Relaxed point defects in TaAlO4 (P2/c)

Each is one defect in a periodic cell, named by the atoms that it adds and removes. Nearby atoms may have rearranged, and its site needn't be the most stable one. Unless it was free, the lattice is the bulk crystal's, which may come from another functional.

One O vacancy (Al16O63Ta16, charge +2), loosely relaxed in r2SCAN:
95
Lattice="9.0469 -5.4558 0.1492 -9.0469 -5.4558 -0.1492 -0.0763 -5.4558 -9.7641" pbc="T T T"
O -1.335 -14.237 -9.437
O -1.133 -11.553 -9.357
O -5.669 -11.547 -9.414
O -5.973 -8.79 -9.403
O -1.353 -8.803 -9.424
O 3.193 -8.761 -9.362
O -1.234 -6.177 -9.433
O 3.435 -11.492 -9.313
Al -2.316 -12.782 -8.572
Al 2.292 -12.624 -8.582
Ta 8.719 -10.208 -8.566
Ta -4.629 -9.931 -8.611
Al -2.406 -7.428 -8.57
Ta -0.078 -9.907 -8.549
Ta 4.483 -9.86 -8.488
Al 2.189 -7.336 -8.505
O -3.536 -11.55 -7.798
O 0.989 -6.035 -7.755
O 1.006 -11.612 -7.735
O 5.507 -11.571 -7.677
O -3.368 -8.795 -7.705
O 1.179 -8.764 -7.654
O 5.737 -8.765 -7.566
O -5.947 -7.643 -7.084
O -1.256 -13.045 -6.997
O -5.67 -10.268 -6.952
O -1.311 -7.554 -7.012
O -1.106 -10.264 -6.91
O 3.408 -10.275 -6.87
O 3.209 -7.585 -6.921
O -1.073 -4.753 -6.928
Ta -4.593 -6.459 -6.206
Ta -0.043 -11.904 -6.073
Al -2.319 -9.025 -6.147
Al 2.224 -9.025 -6.075
Ta -0.039 -6.468 -6.083
Al -6.688 -9.068 -6.015
Al 6.744 -9.019 -5.985
Ta 4.481 -6.481 -6.015
O -3.499 -10.269 -5.374
O -7.826 -7.642 -5.399
O 1.023 -10.257 -5.294
O -3.325 -7.57 -5.307
O 1.04 -4.791 -5.316
O 5.531 -10.283 -5.242
O 1.212 -7.587 -5.199
O 5.753 -7.591 -5.14
O -1.295 -8.746 -4.576
O -5.623 -6.099 -4.568
O -1.284 -3.333 -4.55
O 3.237 -8.77 -4.477
O -5.748 -8.746 -4.54
O -1.089 -6.082 -4.49
O -1.079 -11.552 -4.448
O 3.441 -6.097 -4.383
Al -6.766 -7.34 -3.773
Ta -4.484 -9.938 -3.711
Ta -0.036 -9.848 -3.69
Al -2.303 -7.315 -3.712
Ta 4.488 -9.917 -3.595
Al 6.763 -7.364 -3.562
Al 2.249 -7.336 -3.608
Ta -0.026 -4.446 -3.648
O 1.089 -11.545 -2.912
O -3.491 -6.099 -2.925
O 1.044 -6.086 -2.854
O -3.264 -8.771 -2.85
O 5.6 -6.104 -2.783
O 1.224 -3.286 -2.758
O 1.229 -8.766 -2.75
O 5.747 -8.786 -2.705
O -5.8 -7.572 -2.162
O -1.257 -7.585 -2.126
O -5.605 -4.797 -2.098
O -1.28 -2.163 -2.118
O -1.035 -10.285 -2.036
O 3.249 -7.578 -1.994
O -1.073 -4.815 -2.032
O 3.47 -4.806 -1.959
Ta 0.059 -1.061 -1.391
Al -2.266 -9 -1.277
Ta -4.532 -6.451 -1.291
Al -2.29 -3.591 -1.261
Al 2.239 -9.022 -1.155
Ta -0.004 -6.462 -1.215
Ta 4.55 -6.45 -1.171
Al 2.268 -3.578 -1.181
O -3.497 -4.796 -0.47
O 1.038 -10.277 -0.402
O -3.271 -7.575 -0.396
O 1.066 -4.811 -0.407
O 1.234 -7.585 -0.262
O 5.61 -4.795 -0.342
O 1.225 -2.111 -0.323
O 5.736 -7.621 -0.25

One O vacancy (Al16O63Ta16, charge +1, atomic moments summing to 0.5 μB), loosely relaxed in r2SCAN:
95
Lattice="9.0469 -5.4558 0.1492 -9.0469 -5.4558 -0.1492 -0.0763 -5.4558 -9.7641" pbc="T T T"
O -5.921 -8.785 -9.451
O -1.34 -14.219 -9.448
O -5.661 -11.554 -9.42
O -1.136 -11.553 -9.357
O -1.338 -8.788 -9.425
O 3.198 -8.775 -9.361
O -1.132 -6.116 -9.356
O 3.419 -11.519 -9.305
Ta -0.184 -15.451 -8.593
Al -2.329 -12.782 -8.58
Al 2.258 -12.692 -8.574
Ta -4.611 -9.917 -8.617
Ta -0.073 -9.908 -8.553
Al -2.35 -7.37 -8.574
Ta 4.474 -9.884 -8.479
Al 2.191 -7.342 -8.504
O -3.53 -11.551 -7.804
O 0.999 -11.61 -7.742
O 5.511 -11.566 -7.667
O -3.349 -8.78 -7.722
O 1.191 -8.786 -7.653
O 0.998 -6.088 -7.729
O 5.727 -8.771 -7.572
O -5.921 -7.628 -7.092
O -1.271 -13.058 -7.008
O -5.656 -10.27 -6.974
O -1.311 -7.571 -6.997
O -1.111 -10.267 -6.915
O 3.406 -10.278 -6.855
O 3.216 -7.593 -6.919
O -1.097 -4.776 -6.906
Ta -4.597 -6.469 -6.2
Ta -0.05 -11.909 -6.091
Al -6.765 -9.062 -6.112
Al -2.314 -9.022 -6.149
Al 2.222 -9.032 -6.068
Ta -0.027 -6.472 -6.095
Al 6.732 -9.022 -5.981
Ta 4.477 -6.473 -6.021
O -3.504 -10.266 -5.377
O 1.021 -10.271 -5.298
O -3.325 -7.578 -5.302
O 1.027 -4.81 -5.302
O 1.209 -13.082 -5.243
O 5.528 -10.281 -5.234
O 1.216 -7.598 -5.203
O 5.749 -7.587 -5.141
O -5.786 -8.766 -4.594
O -1.293 -8.767 -4.567
O -5.628 -6.107 -4.562
O -1.089 -11.557 -4.464
O 3.238 -8.781 -4.476
O -1.093 -6.096 -4.48
O -1.289 -3.33 -4.55
O 3.435 -6.104 -4.389
Al -6.8 -7.347 -3.775
Ta -4.52 -9.922 -3.731
Ta -0.036 -9.883 -3.674
Al -2.298 -7.327 -3.713
Ta -0.031 -4.455 -3.657
Ta 4.496 -9.916 -3.59
Al 6.767 -7.353 -3.55
Al 2.242 -7.346 -3.612
O 1.052 -11.561 -2.876
O -3.283 -8.774 -2.856
O -3.492 -6.102 -2.93
O 1.04 -6.1 -2.852
O 1.23 -8.777 -2.764
O 5.581 -6.1 -2.788
O 1.232 -3.321 -2.772
O 5.753 -8.781 -2.701
O -5.797 -7.581 -2.18
O -1.27 -7.581 -2.122
O -5.603 -4.804 -2.103
O -1.269 -2.134 -2.107
O -1.064 -10.265 -2.036
O 3.252 -7.584 -2.009
O -1.075 -4.809 -2.028
O 3.463 -4.807 -1.959
Al -2.275 -9.006 -1.277
Ta -4.541 -6.451 -1.295
Al -2.277 -3.569 -1.258
Ta 0.028 -1.011 -1.275
Al 2.237 -9.03 -1.168
Ta -0.013 -6.458 -1.223
Ta 4.54 -6.452 -1.168
Al 2.261 -3.575 -1.185
O -3.485 -4.794 -0.481
O 1.047 -10.268 -0.414
O -3.278 -7.576 -0.405
O 1.063 -4.813 -0.411
O 1.238 -7.586 -0.298
O 5.767 -7.589 -0.251
O 5.599 -4.799 -0.339
O 1.244 -2.128 -0.326

One Al vacancy (Al15O64Ta16, charge -3), loosely relaxed in r2SCAN:
95
Lattice="9.0469 -5.4558 0.1492 -9.0469 -5.4558 -0.1492 -0.0763 -5.4558 -9.7641" pbc="T T T"
O -5.789 -8.867 -9.621
O -1.334 -14.224 -9.418
O -5.659 -11.573 -9.417
O -1.329 -8.786 -9.435
O 3.194 -8.769 -9.358
O -1.13 -6.113 -9.352
O -1.156 -11.555 -9.34
O 3.485 -11.453 -9.325
Al -2.334 -12.808 -8.574
Ta -4.648 -9.853 -8.623
Al -2.322 -7.352 -8.587
Ta -0.009 -15.313 -8.541
Ta -0.069 -9.936 -8.499
Ta 4.461 -9.938 -8.514
Al 2.196 -7.35 -8.506
O -3.526 -11.567 -7.811
O 5.548 -11.555 -7.672
O 0.904 -11.454 -7.687
O -3.32 -8.769 -7.743
O 1.199 -8.769 -7.655
O 1.004 -6.118 -7.744
O 5.72 -8.786 -7.577
O 1.134 -14.324 -7.54
O -1.32 -13.037 -6.986
O -5.65 -10.3 -6.981
O -1.303 -7.578 -6.99
O -1.16 -10.232 -6.885
O -5.702 -7.718 -6.876
O 3.217 -7.59 -6.92
O -1.122 -4.821 -6.914
O 3.423 -10.259 -6.833
Al -6.827 -9.007 -6.218
Ta -4.593 -6.466 -6.216
Ta -0.006 -11.923 -6.142
Al -2.333 -8.996 -6.138
Al 2.221 -9.022 -6.074
Ta -0.053 -6.422 -6.119
Al 6.746 -9.017 -6.001
Ta 4.482 -6.453 -6.046
O -3.518 -10.251 -5.381
O 1.031 -10.256 -5.296
O -3.294 -7.564 -5.278
O 1.024 -4.813 -5.276
O 1.228 -13.034 -5.184
O 5.573 -10.23 -5.194
O 1.214 -7.571 -5.234
O 5.743 -7.568 -5.135
O -5.838 -8.831 -4.552
O -1.281 -3.316 -4.553
O -1.095 -11.551 -4.466
O -1.29 -8.776 -4.548
O 3.245 -8.78 -4.498
O -5.608 -6.105 -4.533
O -1.095 -6.099 -4.471
O 3.429 -6.118 -4.4
Al -6.801 -7.349 -3.761
Ta -4.537 -9.935 -3.719
Ta -0.041 -9.935 -3.68
Al -2.29 -7.335 -3.699
Ta 4.501 -9.911 -3.602
Al 2.222 -7.348 -3.637
Ta -0.034 -4.455 -3.647
Al 6.757 -7.328 -3.549
O -3.484 -6.099 -2.927
O 1.028 -6.104 -2.865
O 1.039 -11.574 -2.848
O -3.289 -8.777 -2.85
O 1.26 -8.83 -2.846
O 5.561 -6.095 -2.78
O 1.224 -3.325 -2.75
O 5.748 -8.772 -2.695
O -5.793 -7.572 -2.163
O -1.285 -7.565 -2.119
O 3.24 -7.577 -2.065
O -5.602 -4.813 -2.122
O -1.105 -4.773 -2.054
O -1.275 -2.112 -2.112
O -1.06 -10.251 -2.018
O 3.438 -4.801 -1.951
Al -2.246 -8.997 -1.259
Ta -4.527 -6.422 -1.278
Al 2.249 -9.007 -1.18
Ta 0.014 -6.465 -1.181
Al -2.278 -3.561 -1.247
Al 2.247 -3.567 -1.174
Ta -0.014 -0.996 -1.201
Ta 4.474 -6.468 -1.102
O 1.125 -7.718 -0.521
O -3.456 -4.821 -0.483
O 1.072 -10.299 -0.417
O -3.276 -7.579 -0.408
O 1.045 -4.803 -0.415
O 5.628 -4.776 -0.363
O 5.788 -7.582 -0.262
O 1.252 -2.135 -0.328

One Ta vacancy (Al16O64Ta15, charge -5), loosely relaxed in r2SCAN:
95
Lattice="9.0469 -5.4558 0.1492 -9.0469 -5.4558 -0.1492 -0.0763 -5.4558 -9.7641" pbc="T T T"
O -1.215 -13.785 -9.761
O -5.642 -11.576 -9.435
O -5.909 -8.819 -9.439
O -1.392 -8.78 -9.438
O 3.191 -8.835 -9.361
O 3.416 -11.583 -9.282
O -1.217 -11.417 -9.263
O -1.284 -6.193 -9.349
Al -2.282 -12.83 -8.612
Ta -4.618 -9.943 -8.609
Al -2.36 -7.372 -8.557
Al 2.148 -12.829 -8.475
Ta 4.485 -9.944 -8.479
Ta -0.067 -9.81 -8.544
Al 2.225 -7.373 -8.53
O -3.551 -11.583 -7.807
O 1.08 -11.418 -7.825
O 5.507 -11.576 -7.653
O -3.325 -8.836 -7.727
O 1.149 -6.192 -7.739
O 1.256 -8.78 -7.65
O 5.775 -8.82 -7.648
O 1.08 -13.786 -7.329
O -5.74 -7.567 -7.052
O -1.395 -13.015 -6.984
O -5.657 -10.244 -6.961
O -1.275 -7.652 -7.026
O -1.049 -10.309 -6.925
O 3.293 -7.612 -6.922
O 3.438 -10.239 -6.828
O -1.186 -4.846 -6.788
Ta -0.053 -6.221 -6.358
Ta 0.126 -12.118 -6.288
Al -2.225 -9.06 -6.162
Al -6.884 -8.978 -6.169
Al 2.166 -8.96 -6.051
Ta -4.574 -6.424 -6.136
Al 6.801 -9.031 -6
Ta 4.489 -6.468 -6.002
O -3.498 -10.269 -5.375
O 1.075 -10.311 -5.351
O -3.281 -7.579 -5.327
O 5.531 -10.23 -5.21
O -7.764 -7.564 -5.215
O 1.192 -7.549 -5.249
O 1.053 -4.797 -5.241
O 5.74 -7.602 -5.126
O -1.024 -11.644 -4.574
O -1.301 -8.874 -4.563
O -5.777 -8.78 -4.599
O 3.22 -8.775 -4.481
O -5.607 -6.1 -4.506
O -1.072 -6.129 -4.467
O -1.267 -3.371 -4.511
O 3.414 -6.12 -4.383
Al -2.236 -7.359 -3.798
Ta 0.005 -10.071 -3.727
Ta -4.552 -9.931 -3.737
Al -6.87 -7.36 -3.675
Ta 4.493 -9.863 -3.588
Al 2.094 -7.355 -3.646
Ta -0.064 -4.614 -3.597
Al 6.895 -7.355 -3.529
O -3.499 -6.099 -2.967
O 1.015 -11.584 -2.856
O -3.329 -8.779 -2.875
O 1.209 -8.826 -2.812
O 0.965 -6.189 -2.751
O 5.574 -6.12 -2.792
O 1.243 -3.419 -2.761
O 5.768 -8.775 -2.695
O -1.341 -7.562 -2.258
O -1.11 -10.252 -2.083
O -5.824 -7.58 -2.147
O -5.589 -4.773 -2.113
O -1.252 -2.094 -2.075
O 3.25 -7.6 -2.05
O -1.133 -4.855 -1.974
O 3.44 -4.814 -1.949
Al -2.221 -8.979 -1.306
Ta -4.533 -6.426 -1.337
Al -2.225 -3.504 -1.274
Al 2.19 -9.029 -1.175
Ta 4.5 -6.467 -1.172
Al 2.167 -3.605 -1.162
Ta -0.184 -6.661 -1.035
Ta -0.005 -0.767 -0.967
O 1.129 -10.297 -0.533
O -3.497 -4.784 -0.496
O -3.365 -7.567 -0.42
O 0.991 -4.853 -0.398
O 5.6 -4.787 -0.362
O 1.337 -7.559 -0.34
O 5.695 -7.613 -0.252
O 1.218 -2.196 -0.298

One Ta vacancy (Al16O64Ta15, charge -4, atomic moments summing to 0.9 μB), loosely relaxed in r2SCAN:
95
Lattice="9.0469 -5.4558 0.1492 -9.0469 -5.4558 -0.1492 -0.0763 -5.4558 -9.7641" pbc="T T T"
O -1.222 -13.811 -9.755
O -5.637 -11.579 -9.437
O -5.915 -8.821 -9.444
O -1.388 -8.784 -9.438
O 3.196 -8.832 -9.364
O 3.412 -11.582 -9.282
O -1.208 -11.435 -9.28
O -1.286 -6.194 -9.346
Al -2.297 -12.817 -8.595
Ta -4.618 -9.94 -8.611
Al -2.365 -7.379 -8.553
Al 2.159 -12.82 -8.485
Ta 4.482 -9.944 -8.475
Ta -0.068 -9.817 -8.541
Al 2.231 -7.377 -8.534
O -3.549 -11.581 -7.806
O 1.074 -11.428 -7.815
O 5.504 -11.578 -7.651
O -3.328 -8.833 -7.724
O 1.253 -8.781 -7.652
O 1.15 -6.191 -7.745
O 5.778 -8.82 -7.645
O 1.086 -13.801 -7.331
O -5.757 -7.567 -7.053
O -1.382 -13.019 -6.987
O -5.655 -10.247 -6.962
O -1.273 -7.651 -7.023
O -1.055 -10.311 -6.923
O 3.291 -7.613 -6.925
O 3.435 -10.242 -6.83
O -1.183 -4.85 -6.773
Ta 0.112 -12.095 -6.268
Ta -0.032 -6.255 -6.349
Al -2.234 -9.058 -6.158
Al -6.869 -8.991 -6.161
Al 2.172 -8.969 -6.054
Ta -4.576 -6.427 -6.135
Al 6.788 -9.022 -5.996
Ta 4.485 -6.467 -6.002
O -3.499 -10.27 -5.374
O 1.068 -10.307 -5.345
O -3.285 -7.58 -5.325
O 5.529 -10.233 -5.212
O -7.77 -7.56 -5.22
O 1.192 -7.548 -5.25
O 1.054 -4.799 -5.248
O 5.742 -7.599 -5.127
O -1.023 -11.636 -4.562
O -1.303 -8.864 -4.559
O -5.778 -8.776 -4.6
O 3.219 -8.772 -4.481
O -5.61 -6.097 -4.506
O -1.075 -6.126 -4.473
O -1.269 -3.365 -4.515
O 3.413 -6.117 -4.384
Al -2.247 -7.353 -3.791
Ta -0.002 -10.049 -3.725
Ta -4.554 -9.931 -3.738
Al -6.857 -7.352 -3.679
Ta 4.493 -9.863 -3.588
Al 2.107 -7.352 -3.647
Ta -0.053 -4.587 -3.606
Al 6.881 -7.351 -3.53
O -3.494 -6.096 -2.964
O -3.327 -8.776 -2.874
O 1.018 -11.581 -2.846
O 1.208 -8.82 -2.81
O 0.967 -6.177 -2.765
O 5.573 -6.118 -2.79
O 1.246 -3.409 -2.763
O 5.768 -8.772 -2.695
O -1.333 -7.56 -2.245
O -1.113 -10.258 -2.08
O -5.817 -7.58 -2.147
O -5.588 -4.78 -2.109
O -1.251 -2.093 -2.075
O 3.245 -7.6 -2.048
O -1.123 -4.849 -1.982
O 3.441 -4.815 -1.95
Al -2.241 -9.001 -1.319
Ta -4.526 -6.428 -1.335
Al -2.231 -3.513 -1.271
Al 2.198 -9.022 -1.179
Ta 4.502 -6.469 -1.171
Al 2.177 -3.602 -1.165
Ta -0.158 -6.628 -1.063
Ta -0.029 -0.803 -0.978
O 1.115 -10.299 -0.548
O -3.492 -4.788 -0.494
O -3.336 -7.57 -0.419
O 0.996 -4.852 -0.4
O 5.596 -4.793 -0.362
O 1.322 -7.563 -0.336
O 1.217 -2.193 -0.302
O 5.697 -7.615 -0.25

One interstitial O atom (Al16O65Ta16, charge -2), loosely relaxed in r2SCAN:
97
Lattice="9.0469 -5.4558 0.1492 -9.0469 -5.4558 -0.1492 -0.0763 -5.4558 -9.7641" pbc="T T T"
O -1.363 -14.281 -9.487
O -5.848 -8.809 -9.547
O -5.678 -11.58 -9.427
O -1.154 -11.573 -9.381
O -1.277 -8.805 -9.359
O 3.19 -8.825 -9.375
O 3.424 -11.641 -9.323
O -1.085 -6.115 -9.34
Al -2.383 -12.794 -8.673
Ta -0.073 -15.341 -8.584
Ta -4.582 -9.886 -8.587
Al 2.196 -12.82 -8.509
Ta -0.06 -10.011 -8.481
Ta 4.452 -10.012 -8.54
Al 2.196 -7.412 -8.509
Al -2.272 -7.338 -8.497
O -3.569 -11.571 -7.831
O 0.968 -11.642 -7.696
O -3.292 -8.826 -7.684
O 5.669 -8.804 -7.662
O 1.023 -6.124 -7.743
O 1.193 -14.264 -7.621
O 5.546 -11.572 -7.64
O 1.202 -8.826 -7.645
O -1.374 -13.031 -7.177
O -5.768 -7.638 -7.121
O -5.65 -10.291 -6.975
O -1.112 -4.827 -6.969
O -1.114 -10.325 -6.86
O 3.377 -10.31 -6.884
O -1.275 -7.585 -6.935
O 3.214 -7.608 -6.907
Al -6.827 -9.032 -6.188
Ta -4.586 -6.447 -6.151
Al -2.294 -9.047 -6.11
Al 6.753 -8.997 -6.098
Ta 0.024 -6.425 -6.098
Ta -0.114 -12.112 -6.038
Al 2.251 -9.083 -6.036
Ta 4.466 -6.472 -6.025
O -3.512 -10.289 -5.372
O 5.511 -10.255 -5.359
O 1.42 -12.942 -5.257
O 1.016 -10.304 -5.284
O -3.304 -7.592 -5.285
O 0.992 -4.812 -5.277
O 1.232 -7.622 -5.212
O 5.768 -7.603 -5.152
O 8.235 -8.424 -4.911
O -5.792 -8.8 -4.622
O -1.29 -8.779 -4.537
O -5.536 -6.072 -4.505
O -1.115 -6.093 -4.49
O -1.121 -11.528 -4.437
O 3.318 -8.801 -4.436
O 3.42 -6.123 -4.405
Al -6.785 -7.337 -3.78
Ta -4.557 -9.929 -3.708
Ta -0.021 -9.929 -3.698
Al -2.29 -7.352 -3.703
Ta -0.282 -4.378 -3.695
O -2.289 -3.861 -3.695
Ta 4.749 -9.832 -3.559
Al 6.758 -7.371 -3.553
Al 2.206 -7.338 -3.625
O 1.048 -11.578 -2.852
O -3.289 -8.779 -2.869
O -3.465 -6.092 -2.917
O 0.957 -6.071 -2.903
O 1.212 -8.799 -2.783
O 5.588 -6.072 -2.82
O 1.149 -3.345 -2.819
O 5.273 -8.421 -2.194
O -5.812 -7.621 -2.194
O -1.275 -7.592 -2.12
O -5.572 -4.813 -2.128
O -1.301 -2.146 -2.102
O -1.066 -10.289 -2.034
O 3.044 -7.483 -1.997
O 3.453 -4.847 -1.971
O -1.039 -4.801 -1.893
Al -2.285 -9.047 -1.296
Ta -4.602 -6.425 -1.309
Ta 0.008 -6.45 -1.255
Al 2.248 -9.031 -1.217
Ta 4.581 -6.656 -1.218
Al 2.217 -3.627 -1.22
Al -2.284 -3.542 -1.162
Ta 0.002 -1.016 -1.23
O -3.304 -7.585 -0.47
O 1.073 -10.292 -0.431
O 1.093 -4.856 -0.371
O 5.582 -4.869 -0.396
O -3.465 -4.827 -0.438
O 1.188 -7.641 -0.281
O 1.254 -2.153 -0.348
O -3.205 -2.119 -0.229

One interstitial O atom (Al16O65Ta16, charge -1, atomic moments summing to 0.9 μB), loosely relaxed in r2SCAN:
97
Lattice="9.0469 -5.4558 0.1492 -9.0469 -5.4558 -0.1492 -0.0763 -5.4558 -9.7641" pbc="T T T"
O -1.355 -14.273 -9.489
O -5.844 -8.809 -9.541
O -5.674 -11.579 -9.429
O -1.151 -11.569 -9.377
O -1.281 -8.799 -9.354
O 3.189 -8.818 -9.373
O 3.418 -11.631 -9.319
O -1.093 -6.116 -9.345
Al -2.383 -12.791 -8.674
Ta -0.076 -15.349 -8.586
Ta -4.579 -9.893 -8.584
Al 2.197 -12.827 -8.51
Ta -0.052 -9.994 -8.488
Ta 4.444 -9.995 -8.533
Al 2.196 -7.398 -8.51
Al -2.273 -7.336 -8.496
O -3.563 -11.572 -7.825
O 0.974 -11.631 -7.7
O -3.3 -8.818 -7.681
O 5.673 -8.799 -7.667
O 1.019 -6.123 -7.74
O 1.189 -14.264 -7.628
O 5.542 -11.57 -7.643
O 1.203 -8.818 -7.647
O -1.366 -13.033 -7.167
O -5.787 -7.633 -7.11
O -5.649 -10.291 -6.973
O -1.119 -4.837 -6.979
O -1.11 -10.326 -6.866
O 3.386 -10.305 -6.878
O -1.279 -7.587 -6.933
O 3.214 -7.608 -6.904
Al -6.833 -9.041 -6.194
Ta -4.58 -6.464 -6.169
Ta -0.11 -12.085 -6.067
Al -2.292 -9.048 -6.108
Al 6.74 -9.01 -6.132
Ta 0.018 -6.426 -6.097
Al 2.238 -9.079 -6.048
Ta 4.465 -6.467 -6.026
O -3.511 -10.287 -5.359
O 1.016 -10.306 -5.293
O 5.526 -10.253 -5.344
O -3.304 -7.587 -5.282
O 1.018 -4.832 -5.272
O 1.366 -12.97 -5.246
O 1.222 -7.621 -5.205
O 5.773 -7.598 -5.158
O 8.202 -8.538 -4.893
O -5.797 -8.789 -4.626
O -1.108 -11.542 -4.454
O -1.287 -8.779 -4.536
O -5.547 -6.071 -4.52
O -1.122 -6.066 -4.479
O 3.293 -8.806 -4.445
O 3.422 -6.125 -4.398
Al -6.785 -7.332 -3.782
Ta -4.568 -9.919 -3.71
Ta -0.011 -9.92 -3.695
Al -2.29 -7.347 -3.703
Ta -0.207 -4.404 -3.667
O -2.287 -3.743 -3.703
Ta 4.675 -9.858 -3.588
Al 2.206 -7.333 -3.623
Al 6.757 -7.294 -3.554
O 1.045 -11.581 -2.858
O -3.293 -8.779 -2.87
O -3.458 -6.065 -2.926
O 0.968 -6.071 -2.885
O 1.217 -8.789 -2.778
O 5.575 -6.086 -2.803
O 1.175 -3.35 -2.81
O 5.311 -8.535 -2.214
O -5.801 -7.621 -2.2
O -1.275 -7.586 -2.123
O -5.596 -4.831 -2.133
O -1.306 -2.141 -2.097
O -1.068 -10.287 -2.046
O 3.099 -7.514 -2.01
O 3.452 -4.85 -1.963
O -1.057 -4.798 -1.911
Al -2.286 -9.048 -1.297
Ta -4.596 -6.426 -1.308
Al 2.254 -9.041 -1.211
Ta 4.578 -6.631 -1.189
Ta 0.002 -6.466 -1.236
Al 2.23 -3.622 -1.208
Ta 0.003 -1.011 -1.229
Al -2.272 -3.553 -1.125
O -3.3 -7.587 -0.472
O 1.071 -10.291 -0.432
O 5.578 -4.87 -0.391
O -3.46 -4.837 -0.426
O 1.082 -4.85 -0.378
O 1.254 -2.152 -0.351
O 1.208 -7.633 -0.294
O -3.213 -2.122 -0.238

One interstitial Al atom (Al17O64Ta16, charge +3), loosely relaxed in r2SCAN:
97
Lattice="9.0469 -5.4558 0.1492 -9.0469 -5.4558 -0.1492 -0.0763 -5.4558 -9.7641" pbc="T T T"
O -1.335 -8.76 -9.459
O -1.33 -14.219 -9.433
O 3.18 -14.201 -9.368
O -5.641 -11.545 -9.439
O -1.159 -11.538 -9.405
O -1.151 -6.085 -9.354
O 3.377 -11.53 -9.265
O 3.199 -8.756 -9.343
Al -2.329 -12.786 -8.581
Ta -4.6 -9.879 -8.638
Ta -0.081 -9.891 -8.56
Al -2.345 -7.331 -8.6
Ta -0.074 -15.336 -8.543
Al 2.186 -12.767 -8.516
Ta 4.453 -9.891 -8.473
Al 2.187 -7.304 -8.516
O -3.523 -11.541 -7.825
O 0.996 -11.532 -7.764
O 1.193 -14.201 -7.663
O -3.345 -8.762 -7.747
O 1.173 -8.757 -7.688
O 0.966 -6.09 -7.743
O 5.532 -11.538 -7.625
O 5.708 -8.759 -7.57
O -1.296 -13.033 -6.991
O -5.625 -10.24 -7.009
O -1.333 -7.608 -7.014
O -5.845 -7.541 -7.044
O -1.12 -10.28 -6.942
O 3.184 -7.548 -6.936
O -1.13 -4.797 -6.889
O 3.445 -10.236 -6.8
Al -6.789 -8.986 -6.254
Al -2.326 -9.059 -6.174
Ta -0.1 -6.462 -6.167
Ta -4.558 -6.441 -6.195
Ta -0.025 -11.901 -6.118
Al 2.158 -8.994 -6.14
Ta 4.479 -6.45 -6.054
Al 6.732 -8.965 -6.034
O -3.518 -10.265 -5.374
O 1.086 -4.817 -5.359
O 1.023 -10.265 -5.317
O -7.892 -7.654 -5.294
O -3.337 -7.587 -5.284
O 1.134 -7.548 -5.228
O 5.756 -7.572 -5.139
O 5.58 -10.227 -5.044
O -1.301 -8.83 -4.589
O -5.817 -8.746 -4.617
O 3.147 -8.671 -4.584
O -1.083 -11.585 -4.492
O -1.179 -6.091 -4.461
O -5.65 -6.018 -4.519
O -1.314 -3.478 -4.491
O 3.412 -6.073 -4.415
Ta -4.575 -9.926 -3.755
Ta -0.023 -9.925 -3.663
Al -2.298 -7.541 -3.708
Al -6.787 -7.291 -3.748
Al 2.187 -7.288 -3.668
Al -2.3 -4.876 -3.702
Ta 0.32 -4.364 -3.714
Ta 4.131 -9.827 -3.559
Al 6.748 -7.286 -3.558
O -3.415 -6.098 -2.954
O 1.036 -11.529 -2.851
O 1.049 -6.016 -2.898
O 5.761 -8.936 -2.775
O -3.294 -8.832 -2.829
O 1.221 -8.747 -2.8
O 5.531 -6.131 -2.773
O 1.302 -3.217 -2.683
O -5.732 -7.546 -2.188
O -1.133 -4.768 -2.222
O 3.29 -7.65 -2.12
O -1.258 -7.587 -2.131
O -5.68 -4.816 -2.059
O -1.307 -2.115 -2.126
O -1.077 -10.264 -2.042
O 3.427 -4.807 -1.95
Al -2.271 -9.058 -1.242
Al 2.192 -8.985 -1.164
Ta -4.498 -6.461 -1.248
Ta -0.039 -6.438 -1.221
Al -2.282 -3.507 -1.231
Ta -0.03 -0.995 -1.211
Ta 4.473 -6.443 -1.147
Al 2.29 -3.537 -1.128
O -3.467 -4.797 -0.527
O 1.005 -4.78 -0.465
O 1.028 -10.241 -0.408
O -3.265 -7.607 -0.403
O 1.246 -7.541 -0.373
O 5.743 -7.577 -0.275
O 5.57 -4.824 -0.324
O 1.265 -2.092 -0.33
